Relaxed surfaces of Mg2GeSiN4 (Pmn21)

Miller indices refer to the conventional cell with roughly a = 6.2 Å, b = 5.8 Å, c = 5.1 Å. A slab's termination, or an adsorbate's site, needn't be the most stable one. Unless it was free, the lattice is the bulk crystal's, which may come from another functional.

A (210) slab (8 Ge, 16 Mg, 32 N and 8 Si atoms), relaxed in r2SCAN:
64
Lattice="5.0825 0 0 0 12.9493 0 0 0 23.5553" pbc="T T F"
Mg 0.062 12.906 7.248
Mg 0.06 6.463 7.287
N 1.741 9.797 7.308
N 2.052 12.839 7.289
N 1.862 3.41 7.383
N 2.015 6.312 7.463
Ge 0.146 3.267 7.692
Si 0.148 9.717 7.693
N 4.287 4.75 7.997
N 4.391 11.138 7.964
Mg 2.539 1.618 8.089
Si 2.516 4.869 8.112
Mg 2.525 8.101 8.09
Ge 2.512 11.312 8.052
N 4.606 8.232 8.227
N 4.617 1.667 8.321
N 2.125 4.806 9.893
N 1.798 1.821 10.036
Mg 0.01 4.954 9.984
N 2.103 11.238 9.98
Mg 5.081 11.433 9.98
Si 0.073 1.723 10.052
Ge 0.068 8.231 10.098
N 1.907 8.386 10.085
Mg 2.542 0.116 10.844
N 4.467 3.154 10.754
Ge 2.602 3.267 10.823
Mg 2.539 6.592 10.831
N 4.34 9.716 10.807
Si 2.593 9.793 10.83
N 4.649 0.268 10.886
N 4.645 6.674 11.001
N 2.104 9.841 12.555
Ge 0.061 0.299 12.732
N 2.108 3.298 12.669
Mg 0.001 3.45 12.711
Si 0.051 6.723 12.725
N 1.799 6.799 12.748
Mg 5.08 9.923 12.725
N 1.925 0.412 12.801
N 4.34 1.745 13.52
Si 2.615 1.843 13.504
N 4.448 8.129 13.47
Ge 2.609 8.284 13.457
Mg 2.54 5.082 13.575
N 4.644 5.277 13.575
Mg 2.552 11.561 13.571
N 4.667 11.709 13.663
N 2.076 1.899 15.234
N 2.065 8.283 15.328
Si 5.057 11.646 15.444
Mg 5.08 1.948 15.466
Ge 5.053 5.203 15.503
Mg 5.066 8.415 15.465
N 1.85 5.377 15.591
N 1.746 11.766 15.558
Ge 2.687 0.299 15.863
Si 2.689 6.798 15.862
N 4.557 10.204 16.092
N 4.403 0.156 16.173
N 4.282 6.719 16.247
Mg 2.603 3.609 16.307
N 4.593 3.677 16.267
Mg 2.601 10.053 16.268

A (010) slab (4 Ge, 8 Mg, 16 N and 4 Si atoms), relaxed in r2SCAN:
32
Lattice="5.0825 0 0 0 6.1372 0 0 0 23.7974" pbc="T T F"
Mg 2.619 1.526 7.334
N 4.638 1.474 7.267
Mg 2.619 4.611 7.334
N 4.638 4.663 7.267
Si 0.024 0 8.108
Ge 0.019 3.069 8.137
N 1.77 0 8.266
N 1.884 3.069 8.354
N 4.428 0 9.745
N 4.313 3.069 9.836
Ge 2.585 0 9.938
Si 2.589 3.069 9.964
N 2.087 1.6 10.836
N 2.087 4.537 10.836
Mg 5.067 1.534 10.919
Mg 5.067 4.603 10.919
Mg 2.526 1.534 12.878
Mg 2.526 4.603 12.878
N 4.628 1.469 12.961
N 4.628 4.668 12.961
Si 0.048 0 13.834
Ge 0.044 3.069 13.859
N 1.771 0 13.961
N 1.887 3.069 14.053
N 4.425 0 15.444
N 4.311 3.069 15.532
Ge 2.56 0 15.66
Si 2.565 3.069 15.689
Mg 0.078 1.542 16.463
N 2.097 1.594 16.53
N 2.097 4.543 16.53
Mg 0.078 4.595 16.463

A (110) slab (6 Ge, 12 Mg, 24 N and 6 Si atoms), relaxed in r2SCAN:
48
Lattice="5.0825 0 0 0 8.3767 0 0 0 26.0206" pbc="T T F"
N 1.854 8.208 7.236
Mg 2.599 6.366 7.506
Ge 0.132 7.941 7.497
N 4.625 6.224 7.604
Mg 0.043 2.794 8.138
N 4.288 0.913 8.227
N 2.017 2.585 8.234
Si 2.516 1.002 8.395
Si 0.053 5.773 9.26
N 1.789 5.877 9.282
Mg 2.525 3.99 9.536
N 4.62 4.141 9.617
N 2.124 0.39 10.073
Mg 5.08 0.514 10.206
N 4.462 6.931 10.378
Ge 2.596 7.007 10.512
Ge 0.051 3.603 11.366
N 1.897 3.719 11.475
Mg 2.529 1.775 11.584
N 4.643 1.807 11.74
N 2.112 6.472 12.271
Mg 0.008 6.604 12.306
N 4.329 4.738 12.569
Si 2.593 4.799 12.633
Si 0.052 1.329 13.388
N 1.788 1.391 13.452
Mg 2.55 7.901 13.715
N 4.653 8.033 13.75
N 2.102 4.321 14.281
Mg 5.07 4.354 14.437
N 4.438 2.41 14.545
Ge 2.592 2.525 14.655
Ge 0.055 7.498 15.509
N 1.921 7.574 15.643
Mg 2.538 5.615 15.815
N 4.665 5.738 15.947
N 2.079 1.987 16.404
Mg 5.067 2.139 16.485
N 4.33 0.252 16.738
Si 2.594 0.355 16.76
Si 5.057 5.126 17.626
N 4.558 3.544 17.786
N 1.747 5.216 17.794
Mg 2.585 3.335 17.883
N 2.084 8.282 18.417
Ge 2.673 6.564 18.524
Mg 0.058 8.139 18.515
N 4.395 6.297 18.785

A (113) slab (14 Ge, 28 Mg, 56 N and 14 Si atoms), relaxed in r2SCAN with the first 42 atoms held:
112
Lattice="8.3767 0 0 3.2644 13.5226 0 0 0 25.1808" pbc="T T F"
N 5.343 6.998 10.557
N 1.901 0.509 10.668
Mg 6.596 1.269 10.83
Si 6.43 8.342 10.759
N 10.242 12.796 10.824
Mg 3.413 7.4 11.086
Si 3.579 0.365 11.251
N 7.528 4.956 11.261
N 2.074 5.815 11.258
N 7.319 12.178 11.42
Ge 8.653 6.381 11.552
Mg 3.735 12.854 11.616
N 4.05 10.841 11.741
Mg 5.658 5.467 11.87
N 4.228 3.961 12.01
Ge 9.117 11.977 12.025
N 1.463 3.128 12.127
N 9.661 10.161 12.238
Si 2.549 4.471 12.329
N 6.361 8.926 12.394
Mg 5.98 10.921 12.4
Mg 7.909 3.529 12.656
N 3.648 1.086 12.831
N 6.571 1.945 12.828
Si 2.963 10.017 12.821
N 3.438 8.307 12.99
Ge 4.773 2.51 13.122
Mg 8.231 8.983 13.186
N 8.546 6.97 13.311
Mg 1.778 1.596 13.44
N 0.348 0.091 13.58
Ge 5.236 8.106 13.595
N 9.224 12.779 13.697
N 5.781 6.29 13.808
Si 7.046 0.6 13.899
N 2.481 5.055 13.964
Mg 2.1 7.05 13.97
Mg 7.293 13.181 14.226
Si 7.46 6.146 14.391
N 3.032 10.737 14.401
N 5.955 11.597 14.398
N 7.935 4.436 14.56
Mg 5.044 3.92 7.327
N 1.361 1.311 7.39
N 4.283 2.11 7.384
N 6.188 7.161 7.537
N 9.705 8.197 7.496
Ge 8.79 9.806 7.516
Mg 6.108 9.088 7.736
Si 2.652 2.171 7.864
Mg 7.911 1.583 8.006
Mg 8.128 6.877 7.986
N 6.617 0.069 8.183
N 3.45 6.312 8.312
Si 2.716 7.819 8.349
N 6.88 12.791 8.256
Ge 4.857 0.557 8.395
Mg 4.948 13.135 8.463
N 8.537 5.083 8.619
Ge 5.285 6.322 8.842
N 3.604 11.685 8.883
N 9.234 10.843 8.967
N 5.774 4.457 9.084
Si 10.337 12.215 9.148
Mg 2.03 5.099 9.227
N 2.516 3.144 9.266
Mg 7.282 11.349 9.537
Si 7.482 4.287 9.645
N 3.045 8.813 9.671
N 5.946 9.72 9.68
N 7.914 2.554 9.853
Ge 4.15 10.306 9.95
Mg 4.389 3.208 10.072
N 4.676 1.207 10.204
Mg 9.521 9.335 10.333
Ge 1.33 2.308 10.45
N 8.107 7.85 10.457
Mg 4.375 5.064 14.626
Ge 4.153 12.132 14.67
N 4.655 3.096 14.862
Mg 9.53 11.136 15.017
N 8.133 9.644 15.105
Ge 1.317 4.25 15.205
N 5.301 8.927 15.333
N 6.924 1.279 15.543
N 1.885 2.455 15.466
Mg 6.644 3.305 15.617
Si 6.497 10.215 15.559
Si 3.571 2.25 15.941
N 7.567 6.843 15.915
N 2.195 7.73 15.977
Mg 3.326 9.501 16.003
N 3.944 0.533 16.093
Mg 0.434 1.231 16.232
Ge 8.695 8.222 16.249
Mg 5.718 7.303 16.452
N 3.956 12.762 16.522
Si 2.613 6.26 16.697
N 4.257 5.877 16.843
Ge 5.621 0.918 16.883
N 1.511 5.055 16.87
Mg 5.994 12.604 16.937
N 10.301 10.778 17.05
N 6.661 10.796 17.143
Si 10.816 12.323 17.281
N 4.378 2.611 17.47
N 6.767 4.368 17.518
Ge 5.052 4.299 17.598
Mg 8.135 5.842 17.6
Mg 8.455 10.291 17.934
N 9.806 13.432 18.03
N 8.47 8.222 18.064

A (103) slab (14 Ge, 28 Mg, 56 N and 14 Si atoms), relaxed in r2SCAN with the first 40 atoms held:
112
Lattice="5.7013 0 0 0 19.1001 0 0 0 25.5998" pbc="T T F"
N 4.63 3.816 11.015
N 1.071 13.366 11.015
Si 3.746 2.269 11.093
N 2.056 5.442 11.132
Si 1.956 11.819 11.093
N 3.645 14.992 11.132
Mg 0.963 3.76 11.452
Mg 4.739 13.31 11.452
Ge 3.709 5.228 11.907
N 4.63 6.898 11.865
Ge 1.992 14.778 11.907
N 1.071 16.448 11.865
N 2.15 8.369 12.059
N 3.552 17.919 12.059
Mg 0.963 6.721 12.269
Mg 4.739 16.271 12.269
N 1.071 0.181 12.648
N 4.63 9.731 12.648
Si 3.746 8.185 12.726
Si 1.956 17.735 12.726
N 3.645 1.808 12.765
N 2.056 11.358 12.765
Mg 4.739 0.126 13.085
Mg 0.963 9.676 13.085
Ge 1.992 1.593 13.541
N 1.071 3.264 13.498
Ge 3.709 11.143 13.541
N 4.63 12.814 13.498
N 3.552 4.735 13.692
N 2.15 14.285 13.692
Mg 4.739 3.087 13.902
Mg 0.963 12.637 13.902
N 1.071 6.097 14.281
N 4.63 15.647 14.281
Si 1.956 4.551 14.359
N 3.645 7.723 14.398
Si 3.746 14.101 14.359
N 2.056 17.273 14.398
Mg 4.739 6.041 14.718
Mg 0.963 15.591 14.718
N 2.327 9.458 7.075
N 3.375 19.008 7.075
Mg 2.346 7.561 7.643
Mg 3.355 17.111 7.643
Mg 4.703 1.298 7.852
N 0.977 1.587 7.928
Mg 0.998 10.848 7.852
N 4.724 11.137 7.928
Si 2.117 0.38 8.007
Si 3.584 9.93 8.007
N 3.606 2.948 8.129
N 2.096 12.498 8.129
Ge 1.89 3.038 8.671
N 0.986 4.631 8.711
N 3.445 6.134 8.686
Ge 3.811 12.588 8.671
N 4.715 14.181 8.711
N 2.257 15.684 8.686
Mg 4.666 4.475 8.848
Mg 1.036 14.025 8.848
N 1.085 7.44 9.375
N 4.617 16.99 9.375
Si 1.94 5.855 9.47
N 3.684 9.044 9.49
Si 3.761 15.405 9.47
N 2.018 18.594 9.49
Mg 4.758 7.318 9.714
Mg 0.943 16.869 9.714
N 4.585 0.951 10.245
N 1.116 10.501 10.245
Ge 1.974 8.848 10.262
Ge 3.727 18.398 10.262
N 2.125 2.435 10.498
N 3.576 11.985 10.498
Mg 0.895 0.825 10.558
Mg 4.806 10.375 10.558
Ge 1.978 7.528 15.157
N 1.099 9.179 15.2
Ge 3.724 17.078 15.157
N 4.602 18.729 15.2
N 2.096 1.139 15.308
Mg 4.787 9.123 15.27
N 3.606 10.689 15.308
Mg 0.914 18.673 15.27
N 4.537 2.461 15.862
N 1.165 12.011 15.862
Si 3.656 0.962 16.014
Si 2.045 10.512 16.014
N 1.948 4.067 16.068
N 3.753 13.617 16.068
Mg 0.814 2.34 16.488
Mg 4.888 11.89 16.488
N 4.557 5.476 16.757
N 1.144 15.026 16.757
Ge 3.596 3.727 16.939
Ge 2.105 13.277 16.939
Mg 0.872 5.474 16.968
N 2.085 7.077 17.033
Mg 4.829 15.025 16.968
N 3.617 16.627 17.033
Si 3.71 6.789 17.383
Si 1.991 16.339 17.383
N 3.391 0.477 17.635
N 2.311 10.028 17.635
Mg 0.779 8.862 17.952
Mg 4.922 18.412 17.952
N 0.365 1.127 18.086
N 4.608 7.949 18.135
N 5.337 10.677 18.086
N 1.093 17.499 18.135
Ge 1.773 0.156 18.169
Ge 3.928 9.706 18.169

A (112) slab (10 Ge, 20 Mg, 40 N and 10 Si atoms), relaxed in r2SCAN with the first 32 atoms held:
80
Lattice="8.3767 0 0 -0.616 9.7787 0 0 0 24.8228" pbc="T T F"
Mg 5.658 5.92 10.415
N 6.361 9.418 10.377
Si 3.579 0.785 10.624
N 4.228 4.456 10.795
N 1.463 3.652 11.045
Si 2.549 5.011 11.028
N 3.438 8.903 11.064
Mg -0.146 9.602 11.15
Mg 7.909 4.133 11.502
N 0.169 7.635 11.596
Ge 5.236 8.802 11.694
N 6.571 2.597 11.926
N 3.648 1.75 12.067
Ge 4.773 3.203 12.125
N 5.781 7.044 12.196
Mg 2.1 7.82 12.234
N 2.481 5.849 12.548
Mg 1.778 2.351 12.586
Si 7.46 6.996 12.795
N 0.348 0.888 12.966
N 5.959 0.084 13.216
Si 7.046 1.442 13.199
N 7.935 5.334 13.236
Mg 4.351 6.034 13.321
Mg 4.029 0.565 13.673
N 4.666 4.067 13.767
Ge 1.356 5.233 13.865
N 2.074 8.807 14.097
N 7.528 7.96 14.238
Ge 0.276 9.413 14.296
N 1.901 3.475 14.367
Mg 6.596 4.252 14.405
Mg 7.186 2.044 7.361
N 0.724 4.204 7.467
Ge 5.094 5.765 7.549
N 6.623 0.081 7.64
N 6.141 4.221 7.744
N 2.94 8.865 7.697
Mg 2.195 5.459 7.793
Ge 4.841 0.209 7.989
N 2 3.371 8.038
Mg 1.16 9.449 8.3
Si 7.716 4.26 8.576
N -0.216 8.071 8.655
N 5.409 7.178 8.763
Si 6.523 8.575 8.819
Mg 4.14 3.422 8.854
N 7.89 2.607 9.157
N 4.599 1.485 9.336
Mg 3.436 7.71 9.329
Ge 1.316 2.555 9.57
N 2.11 6.198 9.735
N 7.57 5.35 9.894
Ge 0.297 6.818 9.937
N 1.92 0.832 10.012
Mg 6.513 1.584 10.165
N 6.991 2.304 14.697
Mg 5.654 8.549 14.694
Si 3.531 3.403 14.982
N 4.292 7.06 15.086
N 3.953 1.765 15.386
N 1.474 6.331 15.394
Si 2.601 7.655 15.47
Mg 0.483 2.471 15.634
N 0.774 0.411 16.034
Ge 5.745 1.808 16.042
Ge 4.783 5.646 16.131
Mg 7.906 6.821 16.064
N 6.524 5.274 16.249
N 6.236 0.087 16.304
N 3.626 4.376 16.41
Mg 2.801 0.404 16.528
Si 7.183 9.444 16.813
Mg 1.824 4.993 16.897
N 2.844 8.375 16.974
N 0.329 3.821 17.186
Si 7.086 3.913 17.217
N 6.998 7.971 17.506
Mg 4.807 8.428 17.46
N 6.03 2.715 17.557

A (013) slab (14 Ge, 28 Mg, 56 N and 14 Si atoms), relaxed in r2SCAN with the first 42 atoms held:
112
Lattice="6.1372 0 0 0 17.8431 0 0 0 25.4243" pbc="T T F"
N 1.599 14.004 10.771
N 4.538 14.004 10.771
N 3.069 3.202 10.996
Ge 0 15.024 10.973
Si 3.069 14.99 10.986
N 0 3.325 11.08
Ge 3.069 5.016 11.296
Si 0 5.052 11.288
N 0 10.915 11.355
N 3.069 10.858 11.492
Mg 1.536 12.178 11.768
Mg 4.601 12.178 11.768
Mg 1.532 2.37 12.032
Mg 4.605 2.37 12.032
N 1.47 0.296 12.193
N 4.667 0.296 12.193
N 1.599 8.539 12.395
N 4.538 8.539 12.395
Si 3.069 9.525 12.61
Ge 0 9.559 12.597
N 3.069 15.58 12.62
N 0 15.703 12.704
Si 0 17.43 12.912
Ge 3.069 17.394 12.92
N 0 5.449 12.979
N 3.069 5.393 13.116
Mg 1.536 6.713 13.392
Mg 4.601 6.713 13.392
Mg 1.532 14.748 13.656
Mg 4.605 14.748 13.656
N 1.47 12.673 13.817
N 4.667 12.673 13.817
N 1.599 3.073 14.019
N 4.538 3.073 14.019
Ge 0 4.094 14.221
Si 3.069 4.06 14.234
N 3.069 10.115 14.244
N 0 10.238 14.328
Ge 3.069 11.929 14.544
Si 0 11.965 14.536
N 0 17.827 14.603
N 3.069 17.771 14.74
Mg 1.522 1.448 7.44
Mg 4.615 1.448 7.44
N 1.472 17.167 7.483
N 4.665 17.167 7.483
N 1.587 6.815 7.556
N 4.55 6.815 7.556
N 0 3.261 7.735
N 3.069 14.419 7.798
N 3.069 3.309 7.911
N 0 14.568 7.875
Mg 1.532 4.637 7.959
Mg 4.605 4.637 7.959
Ge 0 7.616 8.029
Ge 3.069 16.236 7.969
Si 0 16.3 7.998
Si 3.069 7.535 8.052
Mg 1.524 13.379 8.635
Mg 4.613 13.379 8.635
N 1.473 11.274 8.979
N 4.664 11.274 8.979
N 3.069 8.614 9.315
N 1.592 1.574 9.45
N 4.545 1.574 9.45
N 0 8.749 9.418
Ge 0 2.525 9.467
Si 3.069 2.491 9.457
Si 0 10.596 9.597
Ge 3.069 10.576 9.584
N 0 16.406 9.78
N 3.069 16.336 9.914
Mg 1.546 17.578 10.165
Mg 4.591 17.578 10.165
N 1.47 5.738 10.545
N 4.667 5.738 10.545
Mg 1.541 7.81 10.469
Mg 4.597 7.81 10.469
Mg 1.538 1.217 14.857
Mg 4.599 1.217 14.857
Mg 1.497 9.264 15.248
Mg 4.64 9.264 15.248
N 1.458 7.246 15.401
N 4.679 7.246 15.401
N 1.605 15.515 15.808
N 4.532 15.515 15.808
N 3.069 4.657 15.853
N 0 4.786 15.922
Ge 0 16.595 15.99
Si 3.069 16.571 16.011
Si 0 6.503 16.134
Ge 3.069 6.475 16.084
N 0 12.329 16.248
Mg 1.525 13.598 16.446
Mg 4.612 13.598 16.446
N 3.069 12.247 16.451
Mg 1.547 4.423 17.233
Mg 4.591 4.423 17.233
Si 3.069 10.677 17.163
N 1.605 9.877 17.34
N 4.532 9.877 17.34
N 3.069 17.5 17.431
N 0 17.718 17.379
Si 0 1.447 17.692
Ge 3.069 1.351 17.708
N 1.487 2.348 17.772
N 4.65 2.348 17.772
N 0 6.642 17.827
Ge 0 11.102 17.785
N 3.069 6.518 17.912
Mg 1.554 7.808 18.028
Mg 4.583 7.808 18.028

A (212) slab (12 Ge, 24 Mg, 48 N and 12 Si atoms), relaxed in r2SCAN with the first 36 atoms held:
96
Lattice="7.9685 0 0 -3.2418 12.0558 0 0 0 25.417" pbc="T T F"
N -1.137 9.286 10.748
N 3.133 0.599 10.93
N 4.395 3.198 10.862
N 5.397 6.6 10.852
Mg 6.79 0.592 11.245
Mg 1.182 6.619 11.243
N 0.411 1.872 11.318
Si -0.03 3.555 11.303
N 2.848 7.783 11.264
Ge 2.334 9.548 11.314
N 1.412 4.574 11.548
N 3.875 10.628 11.626
Si 3.954 1.862 11.884
Mg 5.167 4.798 11.868
Ge -1.65 7.923 11.871
Mg -0.436 10.827 11.871
N 6.832 3.893 12.599
N 5.397 1.208 12.703
N 1.153 9.862 12.714
N -0.109 7.262 12.781
Mg 1.182 1.227 13.094
N 2.848 2.39 13.115
Mg 3.549 7.256 13.097
Ge 2.334 4.155 13.165
N 5.138 8.535 13.169
Si 4.696 10.218 13.154
N -1.829 11.237 13.399
N 3.875 5.236 13.477
Ge 6.319 2.531 13.722
Mg -0.436 5.435 13.722
Si 0.712 8.525 13.736
Mg 1.925 11.462 13.719
N 3.59 10.557 14.451
N -0.109 1.87 14.632
N 1.153 4.469 14.565
N 2.155 7.871 14.555
N 0.038 1.57 7.176
N 3.888 11.078 7.361
Mg -1.627 11.466 7.438
N 5.921 6.434 7.506
N 3.334 0.511 7.576
Mg 4.389 5.216 7.6
Si 3.306 2.096 7.904
Ge 5.758 8.129 7.865
Mg 0.247 3.336 8.026
N 4.553 3.262 7.951
N -0.949 9.417 7.994
Mg 2.787 9.673 8.114
Si 7.312 0.454 8.258
Ge 1.441 6.207 8.284
N 1.996 2.687 8.862
N 4.287 8.542 8.935
N 3.115 5.982 9.095
Mg 1.079 11.942 9.224
Mg -1.259 5.934 9.334
N -2.54 12.003 9.254
N 6.04 1.021 9.379
Ge 5.584 2.803 9.447
N 0.396 7.234 9.422
Si -0.043 8.958 9.422
N -0.854 3.938 9.736
N 1.421 9.923 9.66
Mg 2.801 4.128 10.013
Si 3.93 7.238 10.036
Mg 5.152 10.159 9.963
Ge 1.606 1.261 10.06
Mg 3.614 1.914 14.906
Mg -1.991 7.875 14.863
N -0.361 9.034 15.002
Ge -0.92 10.748 14.964
N 5.183 3.167 15.051
Si 4.711 4.821 15.054
N 6.131 5.872 15.331
N 0.498 11.9 15.28
Ge 2.964 9.201 15.545
Mg 7.618 0.022 15.648
Si 0.734 3.087 15.583
Mg 2.1 6.096 15.609
N 2.187 2.475 16.326
N 4.485 8.529 16.254
N 3.78 5.168 16.505
Ge -0.472 5.386 16.599
N -1.952 11.061 16.583
Si 1.57 11.428 16.608
N 6.013 0.55 16.816
Mg 6 2.521 16.826
N -0.326 3.636 16.853
N 1.852 9.822 16.878
Mg 2.557 0.653 17.14
N 0.765 6.48 17.054
Mg 0.316 8.435 17.118
Si -2.362 9.462 17.146
Mg 4.964 6.855 17.296
Ge 2.833 3.876 17.562
N 4.726 0.777 17.691
N -1.531 8.364 18.021

A (102) slab (10 Ge, 20 Mg, 40 N and 10 Si atoms), relaxed in r2SCAN with the first 28 atoms held:
80
Lattice="5.7013 0 0 0 13.285 0 0 0 26.0103" pbc="T T F"
N 3.645 8.796 10.949
Mg 0.963 0.448 11.061
N 2.15 2.109 11.055
Mg 4.739 7.087 11.06
Si 3.746 1.845 11.694
Ge 1.992 8.488 11.692
N 4.63 3.389 11.807
N 1.071 10.151 11.856
N 2.056 4.989 12.123
Mg 0.963 3.28 12.233
Mg 4.739 9.926 12.235
N 3.552 11.587 12.229
Ge 3.709 4.681 12.866
Si 1.956 11.322 12.868
N 4.63 6.343 13.03
N 1.071 12.867 12.981
N 3.645 1.181 13.297
Mg 0.963 6.119 13.409
N 2.15 7.78 13.403
Mg 4.739 12.758 13.407
Ge 1.992 0.873 14.04
Si 3.746 7.515 14.042
N 1.071 2.536 14.204
N 4.63 9.059 14.154
N 2.056 10.659 14.471
Mg 4.739 2.311 14.583
N 3.552 3.972 14.577
Mg 0.963 8.95 14.581
N 2.175 6.65 7.286
Mg 4.594 11.743 7.509
N 0.84 12.057 7.543
N 3.425 0.042 7.571
Mg 2.32 4.727 7.76
Si 1.868 13.243 8.234
Mg 4.641 1.477 8.338
Ge 3.502 7.095 8.319
N 0.996 1.467 8.419
Mg 0.933 7.933 8.374
N 4.699 8.426 8.388
N 3.527 3.196 8.467
N 2.133 9.473 8.857
Ge 1.988 2.732 9.338
Si 3.751 9.511 9.374
N 1.086 4.456 9.494
N 4.571 11.036 9.484
Mg 0.937 10.864 9.64
Mg 4.74 4.22 9.751
N 3.557 5.948 9.834
N 2.034 12.579 9.858
Si 1.931 5.648 10.495
Ge 3.711 12.341 10.509
N 4.626 0.683 10.715
N 1.07 7.18 10.662
Si 1.961 3.737 15.231
Ge 3.734 10.319 15.155
N 1.097 5.292 15.389
N 4.608 11.959 15.474
Mg 0.951 11.854 15.648
Mg 4.764 5.155 15.688
N 3.711 6.898 15.653
N 2.097 0.201 15.8
Ge 2.091 6.575 16.417
Si 3.689 13.167 16.432
N 4.577 1.37 16.457
N 1.135 8.22 16.523
Mg 0.86 1.527 16.767
N 1.968 3.162 16.896
N 3.616 9.606 16.989
Mg 4.852 7.888 17.11
Si 1.956 9.508 17.197
Ge 3.588 2.555 17.595
N 1.075 10.856 17.671
N 4.656 4.016 17.781
Mg 4.763 11.034 17.834
N 3.536 12.557 18.041
Mg 0.877 4.724 18.08
N 2.453 5.938 18.091
Si 4.034 5.527 18.32
N 5.325 6.494 18.472
Ge 1.865 12.405 18.666

A (012) slab (10 Ge, 20 Mg, 40 N and 10 Si atoms), relaxed in r2SCAN with the first 29 atoms held:
80
Lattice="6.1372 0 0 0 12.4841 0 0 0 25.2998" pbc="T T F"
N 3.069 4.016 10.606
Mg 1.536 5.361 10.708
Mg 4.601 5.361 10.708
N 3.069 8.846 11.109
N 0 8.978 11.176
Si 0 10.717 11.158
Ge 3.069 10.683 11.171
N 1.599 1.834 11.802
N 4.538 1.834 11.802
Si 3.069 2.84 11.887
Ge 0 2.873 11.87
Mg 1.532 8.155 12.245
Mg 4.605 8.155 12.245
N 1.47 6.119 12.675
N 4.667 6.119 12.675
N 0 11.331 12.783
N 3.069 11.293 12.927
Mg 1.536 0.154 13.029
Mg 4.601 0.154 13.029
N 3.069 3.638 13.43
N 0 3.77 13.498
Si 0 5.51 13.48
Ge 3.069 5.476 13.492
N 1.599 9.111 14.123
N 4.538 9.111 14.123
Ge 0 10.149 14.192
Si 3.069 10.117 14.208
Mg 1.532 2.947 14.566
Mg 4.605 2.947 14.566
N 1.588 12.107 7.255
N 4.549 12.107 7.255
Ge 0 0.581 7.423
Si 3.069 0.412 7.592
Mg 1.525 6.764 7.76
Mg 4.612 6.764 7.76
N 0 8.573 7.879
N 1.475 4.446 8.067
N 4.662 4.446 8.067
N 3.069 8.641 8.05
Mg 1.533 10.043 8.052
Mg 4.604 10.043 8.052
N 3.069 1.691 8.666
N 0 1.856 8.723
Si 0 3.707 8.726
Ge 3.069 3.68 8.73
N 1.592 7.045 9.733
N 4.546 7.045 9.733
Ge 0 8.012 9.663
Si 3.069 7.973 9.659
Mg 1.527 0.943 9.922
Mg 4.61 0.943 9.922
N 1.468 11.291 10.285
N 4.669 11.291 10.285
N 0 4.042 10.454
N 1.462 0.953 14.934
N 4.675 0.953 14.934
N 0 6.085 15.089
N 3.069 6.072 15.23
Mg 1.528 7.366 15.247
Mg 4.609 7.366 15.247
Ge 3.069 0.312 15.736
N 3.069 10.946 15.731
Si 0 0.346 15.77
N 0 11.085 15.781
N 1.605 3.948 16.609
N 4.532 3.948 16.609
Ge 0 5.017 16.633
Si 3.069 5.012 16.653
Mg 1.544 10.868 17.112
Mg 4.593 10.868 17.112
N 0 0.749 17.418
N 3.069 0.657 17.523
Mg 1.549 1.983 17.502
Mg 4.589 1.983 17.502
N 0 6.399 17.794
N 3.069 6.183 17.904
N 1.488 8.892 17.928
N 4.649 8.892 17.928
Ge 3.069 7.896 17.997
Si 0 7.99 17.963

A (001) slab (6 Ge, 12 Mg, 24 N and 6 Si atoms), relaxed in r2SCAN with the first 16 atoms held:
48
Lattice="5.7013 0 0 0 6.1372 0 0 0 27.8331" pbc="T T F"
N 2.056 0 12.243
N 2.15 3.069 12.358
N 4.63 1.599 12.562
N 4.63 4.538 12.562
Ge 3.709 0 13.047
Mg 0.963 1.536 12.998
Si 3.746 3.069 13.049
Mg 0.963 4.601 12.998
N 3.645 3.069 14.784
N 3.552 0 14.899
N 1.071 1.47 15.104
N 1.071 4.667 15.104
Mg 4.739 1.532 15.54
Mg 4.739 4.605 15.54
Si 1.956 0 15.591
Ge 1.992 3.069 15.589
N 2.091 0 7.282
N 2.205 3.069 7.405
N 4.665 1.599 7.694
N 4.665 4.538 7.694
Mg 0.952 1.551 7.777
Mg 0.952 4.586 7.777
Ge 3.749 0 7.967
Si 3.789 3.069 8.018
N 3.662 3.069 9.775
N 3.575 0 9.883
N 1.09 1.471 10.042
N 1.09 4.666 10.042
Mg 4.778 1.522 10.393
Mg 4.778 4.615 10.393
Si 1.972 0 10.481
Ge 1.987 3.069 10.48
N 2.047 0 17.355
N 2.152 3.069 17.45
N 4.635 1.605 17.732
N 4.635 4.532 17.732
Ge 3.705 0 18.087
Mg 0.98 1.563 18.058
Mg 0.98 4.574 18.058
Si 3.701 3.069 18.172
N 3.582 3.069 19.909
N 3.512 0 20.016
N 1.036 1.467 20.217
N 1.036 4.67 20.217
Mg 4.739 1.537 20.337
Mg 4.739 4.6 20.337
Si 1.856 0 20.431
Ge 2.033 3.069 21.064
